Relaxed structures: Fm-3m Pt(100) on P42/nmc Nb4O5(101)

15 cells of Pt(100) on 2 of Nb4O5(101), with [011] along [10-1]; the film is strained by −1.8% and −4.5% in the plane and +4.5% along its normal. The learned potential PET-MAD placed the film on the substrate, for up to three pairs of terminations. DFT then relaxed up to 6 Å on each side of the interface, with the rest of the substrate held and the rest of the film rigid, and the same atoms of each slab alone.

The interface (Nb48O60Pt90), relaxed in r2SCAN+rVV10:
198
Lattice="0 8.1972 0 -13.2895 0 0 0 0 38.4" pbc="T T F"
Nb -9.962 3.704 7.608
Nb -3.317 3.704 7.608
O -11.545 2.716 8.004
O -8.381 2.719 8.003
O -4.901 2.716 8.004
O -1.736 2.719 8.003
O -11.758 6.924 8.103
O -8.173 6.926 8.104
O -5.113 6.924 8.103
O -1.528 6.926 8.104
Nb -11.987 0.677 8.593
Nb -7.941 0.681 8.591
Nb -5.342 0.677 8.593
Nb -1.296 0.681 8.591
Nb -9.961 6.135 8.836
Nb -3.316 6.135 8.836
O -9.962 0.404 8.964
O -3.318 0.404 8.964
O -13.285 4.318 9.416
O -6.641 4.318 9.416
Nb -13.287 6.439 9.47
Nb -6.642 6.439 9.47
Nb -11.431 3.691 9.938
Nb -8.496 3.69 9.943
Nb -4.786 3.691 9.938
Nb -1.851 3.69 9.943
O -11.346 5.795 10.317
O -8.581 5.794 10.32
O -4.701 5.795 10.317
O -1.936 5.794 10.32
O -11.856 1.731 10.384
O -8.072 1.731 10.383
O -5.211 1.731 10.384
O -1.427 1.731 10.383
Nb -13.286 0.404 11.163
Nb -6.641 0.404 11.163
Nb -9.965 1.171 11.188
Nb -3.32 1.171 11.188
O -11.853 3.984 11.981
O -8.08 3.985 11.984
O -5.209 3.984 11.981
O -1.435 3.985 11.984
O -11.382 8.065 11.979
O -8.55 8.066 11.978
O -4.737 8.065 11.979
O -1.906 8.066 11.978
Nb -11.921 6.086 12.3
Nb -8.007 6.087 12.303
Nb -5.276 6.086 12.3
Nb -1.362 6.087 12.303
Nb -9.967 3.332 12.747
Nb -3.322 3.332 12.747
O -6.645 1.405 13.1
O 0 1.405 13.1
O -9.967 5.504 13.1
O -3.322 5.504 13.1
Nb -6.649 3.581 13.406
Nb 0 3.562 13.402
Nb -11.34 0.809 13.924
Nb -8.617 0.819 13.907
Nb -4.668 0.817 13.897
Nb -1.954 0.799 13.933
O -4.753 2.914 14.148
O -11.411 2.883 14.203
O -8.545 2.927 14.164
O -1.87 2.877 14.212
O -8.091 7.065 14.24
O -1.413 7.039 14.265
O -11.88 7.053 14.273
O -5.183 7.066 14.254
Nb -0.004 5.665 15.012
Nb -6.642 5.789 15.043
Nb -10.007 6.43 15.014
Nb -3.285 6.388 14.997
O -1.904 5.04 15.571
O -11.393 5.052 15.559
O -4.687 5.163 15.596
O -8.602 5.229 15.686
O -7.997 1.188 15.866
O -5.278 1.177 15.867
O -1.384 1.026 15.972
O -11.881 1.051 15.968
Nb -8.051 3.342 16.122
Nb -5.213 3.327 16.106
Nb -1.362 3.244 16.218
Nb -11.875 3.267 16.207
O -9.931 2.741 16.618
O -3.326 2.728 16.575
Nb -9.871 0.765 16.812
Nb -3.391 0.798 16.838
O -3.041 6.899 16.98
O -10.516 7.002 16.953
O -6.534 6.503 17.064
O -0.315 6.846 17.32
Nb -6.631 0.896 17.426
Nb -13.246 0.518 17.459
O -4.859 0.056 17.924
O -5.064 4.339 17.884
O -11.86 4.385 17.936
O -8.102 4.354 17.897
O -1.33 4.362 17.924
O -8.391 8.13 17.856
Nb -6.583 3.368 18.623
Nb -1.857 6.174 18.573
Nb -7.942 6.258 18.577
Nb -5.063 6.281 18.558
Nb -10.84 5.913 18.733
Pt -1.852 1.207 19.04
Nb -13.238 3.327 18.983
Pt -11.385 1.367 19.079
Pt -6.439 7.615 20.392
Pt -3.69 7.597 20.426
Pt -9.257 4.746 20.494
Pt -3.814 4.858 20.484
Pt -11.771 7.404 20.489
Pt -9.249 2.02 20.608
Pt -6.523 1.987 20.618
Pt -3.817 2.131 20.638
Pt -1.057 7.418 20.601
Pt -9.125 7.481 20.639
Pt -6.526 4.979 20.683
Pt -11.866 4.592 20.82
Pt -1.216 4.665 20.766
Pt -13.106 0.667 22.549
Pt -10.515 0.648 22.622
Pt -5.114 0.682 22.624
Pt -2.431 0.7 22.584
Pt -7.867 3.423 22.605
Pt -5.184 3.465 22.62
Pt -7.826 0.669 22.662
Pt -13.193 3.241 22.698
Pt -10.527 3.315 22.666
Pt -2.527 3.379 22.664
Pt -13.144 6.129 22.723
Pt -10.483 6.117 22.706
Pt -7.838 6.161 22.72
Pt -5.149 6.216 22.656
Pt -2.53 6.172 22.686
Pt -11.827 2.002 24.726
Pt -9.165 2.038 24.692
Pt -1.196 2.008 24.728
Pt -6.503 2.061 24.683
Pt -3.85 2.051 24.684
Pt -11.829 4.738 24.711
Pt -9.168 4.755 24.716
Pt -6.513 4.777 24.703
Pt -3.866 4.787 24.703
Pt -1.208 4.752 24.713
Pt -11.814 7.495 24.7
Pt -9.152 7.511 24.74
Pt -6.488 7.536 24.704
Pt -3.842 7.53 24.723
Pt -1.189 7.507 24.69
Pt -13.153 0.671 26.752
Pt -10.495 0.671 26.752
Pt -7.837 0.671 26.752
Pt -5.179 0.671 26.752
Pt -2.521 0.671 26.752
Pt -13.153 3.404 26.752
Pt -10.495 3.404 26.752
Pt -7.837 3.404 26.752
Pt -5.179 3.404 26.752
Pt -2.521 3.404 26.752
Pt -13.153 6.136 26.752
Pt -10.495 6.136 26.752
Pt -7.837 6.136 26.752
Pt -5.179 6.136 26.752
Pt -2.521 6.136 26.752
Pt -11.825 2.037 28.801
Pt -9.167 2.037 28.801
Pt -6.51 2.037 28.801
Pt -3.852 2.037 28.801
Pt -1.194 2.037 28.801
Pt -11.825 4.769 28.801
Pt -9.167 4.769 28.801
Pt -6.51 4.769 28.801
Pt -3.852 4.769 28.801
Pt -1.194 4.769 28.801
Pt -11.825 7.502 28.801
Pt -9.167 7.502 28.801
Pt -6.51 7.502 28.801
Pt -3.852 7.502 28.801
Pt -1.194 7.502 28.801
Pt -13.154 0.673 30.803
Pt -10.496 0.673 30.803
Pt -7.838 0.673 30.803
Pt -5.18 0.673 30.803
Pt -2.522 0.673 30.803
Pt -13.154 3.405 30.803
Pt -10.496 3.405 30.803
Pt -7.838 3.405 30.803
Pt -5.18 3.405 30.803
Pt -2.522 3.405 30.803
Pt -13.154 6.137 30.803
Pt -10.496 6.137 30.803
Pt -7.838 6.137 30.803
Pt -5.18 6.137 30.803
Pt -2.522 6.137 30.803

The strained slab of Fm-3m Pt(100) alone (Pt90), relaxed in r2SCAN+rVV10:
90
Lattice="0 8.1972 0 -13.2895 0 0 0 0 24" pbc="T T F"
Pt -11.863 1.964 6.929
Pt -9.205 1.965 6.929
Pt -6.548 1.961 6.929
Pt -3.89 1.962 6.929
Pt -1.232 1.962 6.929
Pt -11.864 4.697 6.929
Pt -9.206 4.697 6.929
Pt -6.548 4.694 6.929
Pt -3.89 4.695 6.929
Pt -1.232 4.694 6.929
Pt -11.863 7.429 6.929
Pt -9.205 7.43 6.929
Pt -6.547 7.426 6.929
Pt -3.89 7.427 6.929
Pt -1.232 7.427 6.929
Pt -13.192 0.596 8.935
Pt -10.534 0.597 8.935
Pt -7.876 0.596 8.935
Pt -5.218 0.595 8.935
Pt -2.56 0.595 8.935
Pt -13.192 3.328 8.935
Pt -10.534 3.33 8.935
Pt -7.876 3.329 8.935
Pt -5.218 3.327 8.935
Pt -2.56 3.328 8.935
Pt -13.192 6.061 8.935
Pt -10.534 6.062 8.935
Pt -7.876 6.061 8.935
Pt -5.218 6.06 8.935
Pt -2.56 6.06 8.935
Pt -11.862 1.961 10.972
Pt -9.204 1.961 10.973
Pt -6.546 1.96 10.973
Pt -3.888 1.96 10.972
Pt -1.23 1.96 10.973
Pt -11.862 4.693 10.973
Pt -9.204 4.693 10.972
Pt -6.546 4.692 10.973
Pt -3.889 4.692 10.973
Pt -1.231 4.692 10.972
Pt -11.862 7.426 10.972
Pt -9.204 7.426 10.972
Pt -6.546 7.425 10.973
Pt -3.888 7.425 10.973
Pt -1.23 7.425 10.973
Pt -13.19 0.592 13.019
Pt -10.532 0.592 13.019
Pt -7.875 0.592 13.019
Pt -5.217 0.592 13.019
Pt -2.559 0.592 13.019
Pt -13.19 3.325 13.019
Pt -10.532 3.325 13.019
Pt -7.875 3.325 13.019
Pt -5.217 3.325 13.019
Pt -2.559 3.325 13.019
Pt -13.19 6.057 13.019
Pt -10.532 6.057 13.019
Pt -7.875 6.057 13.019
Pt -5.217 6.057 13.019
Pt -2.559 6.057 13.019
Pt -11.863 1.958 15.068
Pt -9.205 1.958 15.068
Pt -6.547 1.958 15.068
Pt -3.889 1.958 15.068
Pt -1.231 1.958 15.068
Pt -11.863 4.69 15.068
Pt -9.205 4.69 15.068
Pt -6.547 4.69 15.068
Pt -3.889 4.69 15.068
Pt -1.231 4.69 15.068
Pt -11.863 7.423 15.068
Pt -9.205 7.423 15.068
Pt -6.547 7.423 15.068
Pt -3.889 7.423 15.068
Pt -1.231 7.423 15.068
Pt -13.191 0.594 17.07
Pt -10.534 0.594 17.07
Pt -7.876 0.594 17.07
Pt -5.218 0.594 17.07
Pt -2.56 0.594 17.07
Pt -13.191 3.326 17.07
Pt -10.534 3.326 17.07
Pt -7.876 3.326 17.07
Pt -5.218 3.326 17.07
Pt -2.56 3.326 17.07
Pt -13.191 6.058 17.07
Pt -10.534 6.058 17.07
Pt -7.876 6.058 17.07
Pt -5.218 6.058 17.07
Pt -2.56 6.058 17.07

The interface (Nb48O60Pt90), relaxed in r2SCAN+rVV10:
198
Lattice="0 8.1972 0 -13.2895 0 0 0 0 38.4" pbc="T T F"
O -13.284 6.953 7.522
O -6.64 6.953 7.522
Nb -13.287 0.782 8.095
Nb -6.642 0.782 8.095
Nb -11.385 6.459 8.421
Nb -8.537 6.46 8.423
Nb -4.741 6.459 8.421
Nb -1.892 6.46 8.423
O -11.428 0.4 8.505
O -8.5 0.402 8.503
O -4.784 0.4 8.505
O -1.855 0.402 8.503
O -11.855 4.536 8.505
O -8.076 4.536 8.5
O -5.21 4.536 8.505
O -1.431 4.536 8.5
Nb -9.964 4.119 9.413
Nb -3.32 4.119 9.413
Nb -13.288 3.363 9.454
Nb -6.643 3.363 9.454
O -11.365 2.764 10.238
O -8.566 2.766 10.236
O -4.721 2.764 10.238
O -1.921 2.766 10.236
O -11.852 6.83 10.297
O -8.081 6.833 10.304
O -5.207 6.83 10.297
O -1.436 6.833 10.304
Nb -11.894 0.781 10.546
Nb -8.032 0.783 10.545
Nb -5.249 0.781 10.546
Nb -1.387 0.783 10.545
Nb -9.965 6.16 11.06
Nb -3.32 6.16 11.06
O -9.965 0.185 11.337
O -3.32 0.185 11.337
O -13.286 4.171 11.336
O -6.641 4.171 11.336
Nb -13.287 6.428 11.792
Nb -6.642 6.428 11.792
Nb -11.31 3.638 12.209
Nb -8.621 3.636 12.211
Nb -4.665 3.638 12.209
Nb -1.977 3.636 12.211
O -11.875 1.677 12.496
O -8.056 1.679 12.496
O -5.231 1.677 12.496
O -1.411 1.679 12.496
O -11.399 5.762 12.504
O -8.53 5.759 12.503
O -4.754 5.762 12.504
O -1.886 5.759 12.503
Nb -6.645 0.39 13.337
Nb 0 0.39 13.337
Nb -9.967 1.133 13.342
Nb -3.322 1.133 13.342
O -11.393 8.027 14.127
O -8.541 8.027 14.13
O -11.882 3.966 14.163
O -8.052 3.965 14.166
O -5.205 3.975 14.18
O -1.442 3.976 14.18
O -4.747 8.043 14.161
O -1.899 8.042 14.158
Nb -11.963 6.071 14.485
Nb -7.971 6.071 14.486
Nb -5.295 6.086 14.5
Nb -1.35 6.086 14.499
Nb -9.967 3.283 14.961
Nb -3.324 3.27 14.995
O -6.633 1.339 15.298
O -0.015 1.342 15.293
O -9.966 5.519 15.323
O -3.323 5.52 15.436
Nb -6.623 3.628 15.655
Nb -0.025 3.629 15.652
Nb -11.388 0.808 16.026
Nb -8.549 0.809 16.035
Nb -4.714 0.811 16.122
Nb -1.932 0.812 16.118
O -11.511 2.893 16.323
O -8.426 2.892 16.331
O -4.835 2.916 16.389
O -1.812 2.917 16.387
O -11.882 7.017 16.424
O -8.051 7.017 16.429
O -5.231 7.014 16.476
O -1.417 7.015 16.472
Nb -9.966 6.313 17.183
Nb -13.285 5.701 17.301
Nb -6.65 5.697 17.307
Nb -3.324 6.291 17.262
O -11.343 5.073 17.812
O -8.591 5.068 17.812
O -4.743 5.071 17.943
O -1.902 5.077 17.947
O -11.807 1.029 17.973
O -8.154 1.03 17.987
O -5.169 1.118 18.039
O -1.471 1.119 18.033
O -9.977 2.719 18.161
O -3.321 2.789 18.346
Nb -11.793 3.21 18.455
Nb -8.161 3.204 18.472
Nb -5.218 3.197 18.593
Nb -1.426 3.202 18.587
Nb -9.986 0.728 18.679
Nb -3.317 0.789 18.846
Pt -9.953 6.958 20.174
Pt -12.751 4.775 20.282
Pt -7.146 4.784 20.267
Pt -4.651 7.306 20.494
Pt -1.966 7.311 20.499
Pt -12.639 2.031 20.636
Pt -7.237 2.038 20.631
Pt -9.94 4.369 20.625
Pt -12.577 7.428 20.698
Pt -7.33 7.433 20.698
Pt -4.605 4.592 20.819
Pt -2.006 4.593 20.82
Pt -4.639 1.866 20.902
Pt -1.959 1.866 20.893
Pt -9.933 1.733 20.955
Pt -11.271 5.929 22.561
Pt -8.631 5.93 22.562
Pt -5.985 5.978 22.709
Pt -0.627 5.979 22.714
Pt -11.287 0.43 22.785
Pt -8.607 0.429 22.793
Pt -3.302 0.444 22.819
Pt -5.964 0.481 22.766
Pt -0.642 0.482 22.766
Pt -11.294 3.248 22.783
Pt -8.595 3.248 22.787
Pt -5.992 3.269 22.845
Pt -0.611 3.269 22.841
Pt -3.307 6.012 22.788
Pt -3.301 3.247 22.897
Pt -9.948 4.608 24.743
Pt -9.948 1.831 24.816
Pt -12.598 1.865 24.823
Pt -7.297 1.865 24.825
Pt -4.639 1.851 24.842
Pt -1.965 1.851 24.842
Pt -12.581 4.624 24.826
Pt -7.315 4.625 24.828
Pt -4.647 4.619 24.832
Pt -1.959 4.618 24.832
Pt -12.596 7.316 24.777
Pt -9.949 7.275 24.797
Pt -7.3 7.314 24.777
Pt -4.646 7.325 24.843
Pt -1.962 7.325 24.843
Pt -11.277 0.497 26.861
Pt -8.619 0.497 26.861
Pt -5.962 0.497 26.861
Pt -3.304 0.497 26.861
Pt -0.646 0.497 26.861
Pt -11.277 3.229 26.861
Pt -8.619 3.229 26.861
Pt -5.962 3.229 26.861
Pt -3.304 3.229 26.861
Pt -0.646 3.229 26.861
Pt -11.277 5.962 26.861
Pt -8.619 5.962 26.861
Pt -5.962 5.962 26.861
Pt -3.304 5.962 26.861
Pt -0.646 5.962 26.861
Pt -12.608 1.863 28.91
Pt -9.95 1.863 28.91
Pt -7.292 1.863 28.91
Pt -4.634 1.863 28.91
Pt -1.976 1.863 28.91
Pt -12.608 4.595 28.91
Pt -9.95 4.595 28.91
Pt -7.292 4.595 28.91
Pt -4.634 4.595 28.91
Pt -1.976 4.595 28.91
Pt -12.608 7.327 28.91
Pt -9.95 7.327 28.91
Pt -7.292 7.327 28.91
Pt -4.634 7.327 28.91
Pt -1.976 7.327 28.91
Pt -11.279 0.498 30.913
Pt -8.621 0.498 30.913
Pt -5.963 0.498 30.913
Pt -3.305 0.498 30.913
Pt -0.647 0.498 30.913
Pt -11.279 3.231 30.913
Pt -8.621 3.231 30.913
Pt -5.963 3.231 30.913
Pt -3.305 3.231 30.913
Pt -0.647 3.231 30.913
Pt -11.279 5.963 30.913
Pt -8.621 5.963 30.913
Pt -5.963 5.963 30.913
Pt -3.305 5.963 30.913
Pt -0.647 5.963 30.913
